Relaxed structures from a DFT study of the aqueous equilibrium [CoF(H2O)5]⁺ ⇌ [CoF(OH)(H2O)4] + H⁺

They can include metastable forms and fragments. Learned potentials proposed many of the starting structures.

A dissolved species (1 Co, 1 F, 10 H and 5 O atoms, charge +1, quartet), relaxed in B3LYP-D4 in a continuum of water:
17
pbc="F F F"
Co 0.254 -0.276 0.069
F 1.181 -1.981 0.209
O -0.703 1.631 -0.159
O -1.559 -1.187 -0.679
O -0.467 -0.456 2.101
O 0.933 0.021 -1.955
O 1.854 0.889 0.918
H 2.453 1.286 0.265
H -0.965 0.311 2.428
H -1.642 -1.157 -1.646
H 0.588 0.82 -2.386
H -0.82 2.153 0.651
H -1.044 -1.22 2.264
H 0.727 -0.707 -2.563
H -1.575 1.614 -0.586
H 2.429 0.384 1.516
H -1.644 -2.126 -0.446

A dissolved species (1 Co, 1 F, 8 H and 4 O atoms, charge +1, quartet), relaxed in B3LYP-D4 in a continuum of water:
14
pbc="F F F"
Co 0.486 0.057 0.07
F 2.08 0.105 1.108
O -0.173 1.626 -1.091
O -1.029 -1.307 0.361
O 1.337 -0.93 -1.58
O -0.426 1.208 1.697
H -0.334 1.478 -2.038
H -0.907 2.175 -0.768
H -1.546 -1.259 1.182
H -0.841 -2.248 0.208
H 2.001 -1.602 -1.353
H 0.722 -1.37 -2.19
H 0.002 1.008 2.545
H -1.373 1.061 1.848

A dissolved species (1 Co, 1 F, 10 H and 5 O atoms, charge +1, quartet), relaxed in B3LYP-D4 in a continuum of water:
17
pbc="F F F"
Co -0.2 -0.293 -0.107
F -1.608 -1.621 -0.315
O 1.059 -1.111 -1.652
O 1.419 1.092 0.161
O -1.28 0.834 1.386
O 0.75 -1.438 1.454
O -1.056 0.926 -1.677
H -2.246 0.797 1.295
H 1.28 1.764 0.848
H 1.475 -0.985 1.914
H -1.975 1.198 -1.521
H 0.565 -1.491 -2.396
H -0.576 1.749 -1.865
H 1.693 1.583 -0.63
H -1.1 0.554 2.298
H 1.648 -1.821 -1.35
H 0.15 -1.739 2.155

A dissolved species (1 Co, 1 F, 10 H and 5 O atoms, charge +1, quartet), relaxed in B3LYP-D4 in a continuum of water:
17
pbc="F F F"
Co -0.059 0.379 0.198
F -0.954 1.652 1.356
O -0.045 1.74 -1.486
O -1.984 -0.364 -0.52
O 1.918 1 0.751
O 0.827 -1.076 -1.074
O 0.076 -1.03 1.85
H -0.029 1.304 -2.354
H -0.825 2.317 -1.509
H -2.125 -1.31 -0.35
H -2.711 0.083 -0.056
H 2.332 0.433 1.422
H 2.557 1.042 0.021
H 0.24 -1.552 -1.682
H 1.394 -1.751 -0.667
H 0.024 -1.966 1.599
H -0.635 -0.903 2.499

A dissolved species (1 Co, 1 F, 10 H and 5 O atoms, charge +1, quartet), relaxed in B3LYP-D4 in a continuum of water:
17
pbc="F F F"
Co 0.208 0.055 0.159
F 1.89 0.513 1.025
O 1.161 -1.478 -1.03
O -0.968 1.405 1.359
O -0.28 -1.504 1.566
O -1.524 -0.451 -0.99
O 0.396 1.674 -1.262
H -1.906 -1.323 -0.797
H -0.585 1.596 2.23
H 2.118 -1.517 -0.874
H 1.145 2.255 -1.052
H 0.005 -1.327 2.477
H 0.108 -2.366 1.341
H 1.064 -1.376 -1.991
H -1.106 2.273 0.946
H -2.265 0.174 -0.927
H 0.541 1.397 -2.181

A dissolved species (1 Co, 1 F, 8 H and 4 O atoms, charge +1, quartet), relaxed in B3LYP-D4 in a continuum of water:
14
pbc="F F F"
Co 0.457 0.14 0.271
F 2.283 0.161 0.805
O -1.132 -0.349 1.488
O 0.692 -2.031 0.121
O -0.017 0.097 -1.735
O 0.131 2.199 0.538
H 0.149 -2.475 -0.551
H -0.559 0.821 -2.092
H 0.845 2.77 0.208
H -1.84 0.303 1.622
H -0.687 2.564 0.161
H 1.609 -2.267 -0.096
H -0.365 -0.724 -2.121
H -1.566 -1.211 1.38

A dissolved species (1 Co, 1 F, 10 H and 5 O atoms, charge +1, quartet), relaxed in B3LYP-D4 in a continuum of water:
17
pbc="F F F"
Co 0.142 -0.158 -0.172
F 1.324 -1.396 -1.102
O -1.62 -0.767 -1.254
O -1.055 1.127 1.049
O 0.391 1.42 -1.619
O 1.786 0.739 0.908
O -0.386 -1.651 1.299
H -1.445 -1.076 -2.158
H -2.104 -1.493 -0.828
H -2.003 0.918 1.071
H -1.005 2.073 0.835
H 0.565 1.106 -2.522
H 1.124 2.023 -1.414
H 1.754 0.627 1.872
H 2.645 0.377 0.639
H -0.224 -1.393 2.221
H 0.109 -2.477 1.176

A dissolved species (1 Co, 1 F, 10 H and 5 O atoms, charge +1, quartet), relaxed in B3LYP-D4 in a continuum of water:
17
pbc="F F F"
Co -0.191 0.122 -0.234
F -0.884 1.04 -1.806
O 0.639 -1.532 -1.347
O -1.981 -1.083 -0.094
O 1.644 1.262 -0.22
O 0.573 -0.87 1.497
O -1.022 1.596 1.107
H 1.567 -1.412 -1.605
H 0.168 -1.718 -2.176
H -2.803 -0.578 0.014
H -1.977 -1.718 0.641
H 1.672 1.933 -0.922
H 2.452 0.737 -0.339
H 0.935 -1.757 1.341
H 1.258 -0.393 1.995
H -0.363 2.211 1.469
H -1.687 2.16 0.68

A dissolved species (1 Co, 1 F, 10 H and 5 O atoms, charge +1, quartet), relaxed in B3LYP-D4 in a continuum of water:
17
pbc="F F F"
Co -0.07 0.249 0.175
F -0.952 1.613 1.25
O 0.044 1.554 -1.541
O -1.933 -0.496 -0.626
O 1.872 0.904 0.864
O 0.889 -1.243 -1.02
O 0.042 -1.202 1.768
H -0.639 1.381 -2.209
H -0.063 2.491 -1.306
H -2.153 -1.408 -0.376
H -2.695 0.036 -0.344
H 2.623 0.423 0.481
H 2.061 1.843 0.702
H 0.39 -1.549 -1.795
H 1.14 -2.048 -0.539
H -0.759 -1.741 1.876
H 0.201 -0.805 2.64

A dissolved species (1 Co, 1 F, 10 H and 5 O atoms, charge +1, quartet), relaxed in B3LYP-D4 in a continuum of water:
17
pbc="F F F"
Co -0.084 0.455 0.232
F -0.853 1.794 1.416
O -0.104 1.737 -1.49
O -2.073 -0.207 -0.333
O 1.94 1.012 0.681
O 0.76 -1.04 -1.059
O 0.023 -0.94 1.895
H 0.399 1.409 -2.253
H -0.99 1.937 -1.835
H -2.095 -0.9 -1.013
H -2.602 -0.559 0.402
H 2.247 0.714 1.553
H 2.606 0.69 0.052
H 0.149 -1.454 -1.689
H 1.213 -1.777 -0.617
H 0.267 -1.849 1.656
H -0.802 -1.024 2.4

A dissolved species with 12 outer waters (1 Co, 1 F, 34 H and 17 O atoms, charge +1, quartet), relaxed in B3LYP-D4 in a continuum of water:
53
pbc="F F F"
Co 0.032 -0.081 -0.256
F -1.24 1.423 0.431
O 0.346 1.026 -2.09
O -1.67 -1.062 -1.189
O 1.77 0.848 0.433
O 1.063 -1.781 -0.945
O -0.209 -1.134 1.615
H -0.128 0.605 -2.844
H 0.011 1.947 -1.999
H -1.728 -2.015 -0.909
H -2.507 -0.659 -0.872
H 2.243 0.485 1.224
H 1.765 1.831 0.52
H 1.442 -1.807 -1.861
H 1.68 -2.206 -0.318
H -1.128 -1.47 1.76
H -0.001 -0.578 2.409
O -0.309 2.706 2.573
H -0.728 2.235 1.812
H 0.447 3.16 2.152
O -2.807 -1.955 1.87
H -3.22 -2.076 2.738
H -3.248 -1.177 1.45
O -3.553 0.217 0.397
H -4.344 0.771 0.324
H -2.778 0.829 0.488
O 2.983 -0.244 2.623
H 2.831 -1.172 2.339
H 2.205 -0.037 3.187
O -0.543 3.418 -1.121
H -1.219 4.042 -1.423
H -0.992 2.788 -0.502
O -1.927 -3.561 -0.178
H -2.35 -3.183 0.627
H -2.613 -4.103 -0.597
O 2.95 0.803 -3.037
H 3.067 1.402 -3.79
H 2.065 1.026 -2.668
O 1.58 3.581 0.623
H 2.332 4.149 0.401
H 0.897 3.741 -0.069
O -0.858 -0.733 -3.784
H -1.339 -0.971 -2.957
H -1.53 -0.607 -4.469
O 2.08 -2.654 1.499
H 2.094 -3.557 1.85
H 1.17 -2.311 1.658
O 1.806 -1.692 -3.545
H 2.307 -0.845 -3.506
H 0.901 -1.423 -3.806
O 0.527 0.427 3.725
H 0.239 1.327 3.407
H 0.136 0.307 4.604

A dissolved species (1 Co, 1 F, 7 H and 4 O atoms, quartet), relaxed in B3LYP-D4 in a continuum of water:
13
pbc="F F F"
Co 0.245 0.117 -0.492
F -0.493 1.199 -1.914
O -1.287 -0.46 0.82
O 2.066 -0.215 0.007
O 0.26 2.035 0.736
O 0.105 -1.706 -1.661
H 2.421 0.421 0.644
H -0.596 2.491 0.714
H 0.304 -2.52 -1.17
H -1.371 -1.406 1.026
H 0.444 1.901 1.68
H -0.766 -1.861 -2.061
H -1.334 0.005 1.671

A dissolved species (1 Co, 1 F, 9 H and 5 O atoms, quartet), relaxed in B3LYP-D4 in a continuum of water:
16
pbc="F F F"
Co 0.1 0.029 0.159
F 0.082 -0.959 1.866
O 0.86 -1.868 -0.77
O 0.103 0.877 -1.606
O -0.555 1.865 1.232
O -2.072 -0.51 0.067
O 2.233 0.559 0.493
H -0.529 2.645 0.655
H -2.343 -0.898 -0.78
H 0.463 -2.659 -0.373
H -0.681 1.427 -1.746
H 2.581 1.064 -0.259
H -2.194 -1.219 0.719
H -1.481 1.8 1.516
H 0.635 -1.922 -1.713
H 2.796 -0.231 0.54

A dissolved species (1 Co, 1 F, 5 H and 3 O atoms, quartet), relaxed in B3LYP-D4 in a continuum of water:
10
pbc="F F F"
Co 0.463 -0.151 0.48
F 0.707 -1.772 1.445
O -1.447 0.49 1.054
O 0.428 -0.795 -1.505
O 1.453 1.462 0.617
H -2.149 -0.181 1.029
H -1.8 1.25 0.562
H -0.096 -1.595 -1.68
H 0.134 -0.144 -2.165
H 2.307 1.437 0.163

A dissolved species (1 Co, 1 F, 9 H and 5 O atoms, quartet), relaxed in B3LYP-D4 in a continuum of water:
16
pbc="F F F"
Co -0.111 -0.117 0.048
F -0.072 -1.17 1.714
O 0.53 -1.98 -1.022
O -0.111 0.854 -1.651
O -0.823 1.632 1.238
O -2.197 -0.823 -0.321
O 1.962 0.529 0.588
H -0.183 1.893 1.919
H -2.734 -0.839 0.487
H 1.029 -1.772 -1.828
H 0.281 1.735 -1.567
H 2.592 0.458 -0.147
H -2.669 -0.222 -0.92
H -0.929 2.421 0.683
H 1.137 -2.515 -0.485
H 2.296 -0.084 1.263

A dissolved species (1 Co, 1 F, 9 H and 5 O atoms, quartet), relaxed in B3LYP-D4 in a continuum of water:
16
pbc="F F F"
Co -0.341 0.334 0.029
F -0.119 1.739 -1.405
O 0.167 -1.613 0.829
O -2.157 0.496 0.722
O -1.015 -0.799 -1.816
O 1.877 0.308 -0.569
O 0.427 1.506 1.691
H 1.6 0.993 -1.213
H 0.775 -1.586 1.586
H -0.609 -2.105 1.143
H -2.801 0.011 0.187
H -0.829 -0.043 -2.402
H -0.4 -1.493 -2.102
H 2.119 -0.462 -1.107
H 1.358 1.339 1.905
H -0.054 1.374 2.524

A dissolved species (1 Co, 1 F, 9 H and 5 O atoms, quartet), relaxed in B3LYP-D4 in a continuum of water:
16
pbc="F F F"
Co 0.11 0.192 0.073
F 2 0.284 0.609
O -1.773 0.168 -0.46
O -0.397 1.483 1.832
O -0.071 -1.695 1.265
O 0.756 -1.049 -1.677
O 0.411 2.118 -1.034
H 0.112 1.246 2.624
H 1.431 -1.703 -1.436
H -0.256 2.229 -1.73
H 0.654 -2.317 1.094
H -2.063 -0.711 -0.742
H 1.263 2.141 -1.499
H -1.325 1.369 2.091
H -0.877 -2.185 1.038
H 0.025 -1.57 -2.047

A dissolved species (1 Co, 1 F, 7 H and 4 O atoms, quartet), relaxed in B3LYP-D4 in a continuum of water:
13
pbc="F F F"
Co 0.392 0.409 -0.034
F 1.026 1.295 -1.63
O 1.248 0.041 1.642
O 1.324 -1.472 -0.911
O -1.43 -0.546 -0.451
O -0.57 2.198 0.728
H 1.71 -0.809 1.668
H 1.066 -1.619 -1.835
H 1.073 -2.288 -0.45
H -1.399 -1.51 -0.569
H -2.174 -0.373 0.15
H -1.047 2.072 1.565
H -1.218 2.602 0.128

A dissolved species (1 Co, 1 F, 5 H and 3 O atoms, quartet), relaxed in B3LYP-D4 in a continuum of water:
10
pbc="F F F"
Co 0.157 0.502 -0.446
F 1.583 1.757 -0.424
O -1.205 0.281 -1.75
O 1.13 -1.351 -0.57
O -0.698 0.721 1.446
H -1.917 0.934 -1.69
H -1.339 0.035 1.699
H 1.813 -1.526 0.1
H 0.549 -2.13 -0.554
H -0.073 0.776 2.189

A dissolved species with 12 outer waters (1 Co, 1 F, 33 H and 17 O atoms, quartet), relaxed in B3LYP-D4 in a continuum of water:
52
pbc="F F F"
Co 0.233 0.595 -0.119
F 0.541 0.085 1.891
O 0.858 -1.498 -0.486
O -0.127 0.813 -2.125
O -0.102 2.625 0.413
O -1.847 0.223 0.278
O 2.314 1.173 -0.359
H 0.053 3.325 -0.265
H -2.397 0.419 -0.517
H 0.473 -2.092 0.199
H -1.001 1.204 -2.272
H 2.411 1.6 -1.238
H -2.083 -0.712 0.495
H -0.92 2.86 0.915
H 0.525 -1.787 -1.367
H 2.915 0.393 -0.351
O 0.567 4.471 -1.509
H -0.175 4.798 -2.039
H 1.036 3.824 -2.094
O 2.904 -0.78 2.639
H 2.029 -0.369 2.409
H 3.336 -0.177 3.261
O -2.685 -2.295 -2.187
H -1.786 -2.146 -2.583
H -3.126 -2.942 -2.756
O -3.358 0.398 -2.024
H -4.306 0.531 -1.872
H -3.255 -0.574 -2.163
O -0.077 -2.554 1.871
H 0.699 -3.004 2.278
H 0.077 -1.596 2.036
O 1.788 2.397 -2.78
H 2.105 2.288 -3.688
H 1 1.759 -2.654
O 2.29 -3.432 3.041
H 2.854 -3.944 2.441
H 2.618 -2.504 2.966
O 3.589 -1.267 -0.026
H 2.676 -1.544 -0.263
H 3.531 -1.131 0.945
O -2.554 -2.414 0.61
H -2.531 -2.551 -0.363
H -1.688 -2.707 0.96
O -1.311 0.995 3.522
H -0.877 1.248 4.35
H -0.583 0.655 2.938
O -0.211 -1.607 -2.969
H -0.177 -0.604 -2.752
H 0.242 -1.739 -3.814
O -2.281 3.054 2.015
H -2.233 3.883 2.514
H -1.974 2.354 2.647

A dissolved species with 12 outer waters (1 Co, 1 F, 29 H and 15 O atoms, quartet), relaxed in B3LYP-D4 in a continuum of water:
46
pbc="F F F"
Co -0.817 -0.054 0.308
F -0.089 -1.286 1.66
O -2.7 0.404 0.853
O -0.868 -1.014 -1.513
O 0.264 1.457 -0.164
H -3.245 -0.376 1.161
H -3.204 0.842 0.109
H -0.253 -1.797 -1.594
H -0.541 -0.347 -2.164
H 0.396 2.176 0.485
O 2.857 0.739 -3.131
H 2.963 0.657 -2.152
H 3.08 -0.137 -3.481
O 1.102 3.421 1.761
H 1.917 2.89 1.924
H 1.413 4.226 1.32
O 0.118 1.241 -2.793
H 1.041 1.058 -3.082
H 0.204 1.505 -1.834
O -3.92 1.653 -1.168
H -4.803 1.303 -1.362
H -3.415 1.564 -2.017
O 3.192 1.633 2.159
H 2.665 0.962 2.666
H 3.95 1.854 2.72
O -2.514 1.48 -3.518
H -2.754 0.67 -3.993
H -1.546 1.394 -3.347
O -1.807 -3.217 2.3
H -1.122 -2.531 2.115
H -1.704 -3.433 3.239
O 0.819 -3.085 -1.629
H 1.44 -2.77 -0.918
H 1.345 -3.096 -2.444
O 2.241 -2.06 0.43
H 1.437 -1.885 0.964
H 2.496 -1.159 0.112
O 1.552 -0.119 3.457
H 0.939 -0.551 2.818
H 2.007 -0.85 3.9
O -4.031 -1.759 1.692
H -4.546 -1.592 2.496
H -3.278 -2.337 1.979
O 2.742 0.527 -0.391
H 1.8 0.873 -0.326
H 3.175 0.924 0.393
